Relaxed crystal structures

Au4P2S6 (C2/m), relaxed in r2SCAN+D4:
{"group": "C2/m", "cell": {"a": 6.777, "b": 10.235, "c": 8.103, "beta": 105.01}, "sites": [["Au", "4h", 0, 0.158, 0.5], ["Au", "2b", 0, 0.5, 0], ["Au", "2d", 0, 0.5, 0.5], ["P", "4i", 0.027, 0, 0.1456], ["S", "4i", 0.3447, 0, 0.2164], ["S", "8j", 0.9094, 0.1701, 0.2045]]}

AsPS3 (P1), relaxed in r2SCAN+D4:
{"group": "P1", "cell": {"a": 11.097, "b": 6.074, "c": 4.376, "alpha": 109.39, "beta": 89.02, "gamma": 61.67}, "sites": [["As", "1a", 0.292, 0.879, 0.817], ["As", "1a", 0.7237, 0.1498, 0.45], ["P", "1a", 0.4496, 0.1146, 0.4101], ["P", "1a", 0.0043, 0.9045, 0.8157], ["S", "1a", 0.4674, 0.7452, 0.3965], ["S", "1a", 0.8303, 0.2745, 0.1511], ["S", "1a", 0.2817, 0.2637, 0.1701], ["S", "1a", 0.9129, 0.7626, 0.4365], ["S", "1a", 0.0945, 0.0951, 0.6363], ["S", "1a", 0.6383, 0.934, 0.0586]]}

LiAu2PS4 (I222), relaxed in r2SCAN+D4:
{"group": "I222", "cell": {"a": 6.099, "b": 6.235, "c": 10.031}, "sites": [["P", "2a", 0, 0, 0], ["Li", "2d", 0, 0.5, 0], ["Au", "4j", 0, 0.5, 0.3542], ["S", "8k", 0.182, 0.2028, 0.12]]}

HgAuPS4 (C2), relaxed in r2SCAN+D4:
{"group": "C2", "cell": {"a": 8.476, "b": 9.866, "c": 6.194, "beta": 138.29}, "sites": [["P", "2a", 0, 0, 0], ["Au", "2b", 0, 0.1473, 0.5], ["Hg", "2b", 0, 0.8403, 0.5], ["S", "4c", 0.2268, 0.1112, 0.0393], ["S", "4c", 0.7685, 0.8818, 0.5863]]}

RhPS4 (C2/m), relaxed in r2SCAN+D4:
{"group": "C2/m", "cell": {"a": 10.959, "b": 7.271, "c": 5.965, "beta": 93.91}, "sites": [["Rh", "4g", 0, 0.2545, 0], ["P", "4i", 0.2916, 0, 0.1578], ["S", "8j", 0.1404, 0.2623, 0.7105], ["S", "4i", 0.1041, 0, 0.1873], ["S", "4i", 0.121, 0.5, 0.1511]]}

As3PS6 (P1), relaxed in r2SCAN+D4:
{"group": "P1", "cell": {"a": 11.263, "b": 6.075, "c": 4.358, "alpha": 107.75, "beta": 89.4, "gamma": 60.38}, "sites": [["As", "1a", 0.292, 0.879, 0.817], ["As", "1a", 0.7183, 0.1435, 0.4495], ["P", "1a", 0.4426, 0.1223, 0.4053], ["As", "1a", 0.0092, 0.8699, 0.8233], ["S", "1a", 0.4656, 0.7514, 0.4072], ["S", "1a", 0.8229, 0.2678, 0.1488], ["S", "1a", 0.275, 0.2678, 0.1567], ["S", "1a", 0.9053, 0.7432, 0.4229], ["S", "1a", 0.0958, 0.0831, 0.6206], ["S", "1a", 0.6291, 0.9425, 0.0612]]}

P2S3 (C2), relaxed in r2SCAN+D4:
{"group": "C2", "cell": {"a": 11.401, "b": 4.416, "c": 10.776, "beta": 120.23}, "sites": [["P", "4c", 0.1919, 0, 0.3624], ["P", "4c", 0.194, 0.0036, 0.0775], ["S", "4c", 0.1247, 0.327, 0.9092], ["S", "4c", 0.1266, 0.3225, 0.4602], ["S", "4c", 0.2091, 0.7597, 0.7276]]}

As2S3 (C2), relaxed in r2SCAN+D4:
{"group": "C2", "cell": {"a": 11.612, "b": 4.318, "c": 11.241, "beta": 119.95}, "sites": [["As", "4c", 0.1101, 0, 0.4217], ["As", "4c", 0.1732, 0.0034, 0.8567], ["S", "4c", 0.0168, 0.7047, 0.2288], ["S", "4c", 0.1608, 0.1521, 0.0427], ["S", "4c", 0.2126, 0.652, 0.597]]}

P2SeS2 (C2), relaxed in r2SCAN+rVV10:
{"group": "C2", "cell": {"a": 11.483, "b": 4.367, "c": 11.156, "beta": 121.49}, "sites": [["P", "4c", 0.1917, 0, 0.3639], ["P", "4c", 0.1938, 0.0072, 0.0748], ["S", "4c", 0.1236, 0.3293, 0.9078], ["S", "4c", 0.1256, 0.3186, 0.4596], ["Se", "4c", 0.1992, 0.7901, 0.7217]]}

P2Se2S (C2), relaxed in r2SCAN+rVV10:
{"group": "C2", "cell": {"a": 11.458, "b": 4.383, "c": 11.334, "beta": 120.27}, "sites": [["P", "4c", 0.1938, 0.0025, 0.3682], ["P", "4c", 0.1958, 0, 0.0854], ["Se", "4c", 0.1102, 0.3342, 0.9054], ["S", "4c", 0.1263, 0.3218, 0.4616], ["Se", "4c", 0.1981, 0.7902, 0.7192]]}

P2Se2S (C2), relaxed in r2SCAN+rVV10:
{"group": "C2", "cell": {"a": 12.032, "b": 4.402, "c": 11.342, "beta": 122.56}, "sites": [["P", "4c", 0.1905, 0, 0.3542], ["P", "4c", 0.1933, 0.0156, 0.07], ["S", "4c", 0.1291, 0.3358, 0.9051], ["Se", "4c", 0.1176, 0.3302, 0.4532], ["Se", "4c", 0.2059, 0.7966, 0.7272]]}

P2Se2S (P1), relaxed in r2SCAN+D4:
{"group": "P1", "cell": {"a": 6.382, "b": 4.446, "c": 11.309, "alpha": 91.13, "beta": 118.02, "gamma": 66.46}, "sites": [["P", "1a", 0.384, 0.808, 0.3615], ["P", "1a", 0.6151, 0.1613, 0.6353], ["P", "1a", 0.3804, 0.7978, 0.0758], ["P", "1a", 0.6025, 0.1879, 0.9199], ["Se", "1a", 0.2189, 0.2185, 0.8994], ["S", "1a", 0.7328, 0.433, 0.0841], ["S", "1a", 0.262, 0.1935, 0.4607], ["Se", "1a", 0.7669, 0.4039, 0.5381], ["Se", "1a", 0.4045, 0.5729, 0.722], ["Se", "1a", 0.5897, 0.9708, 0.2715]]}
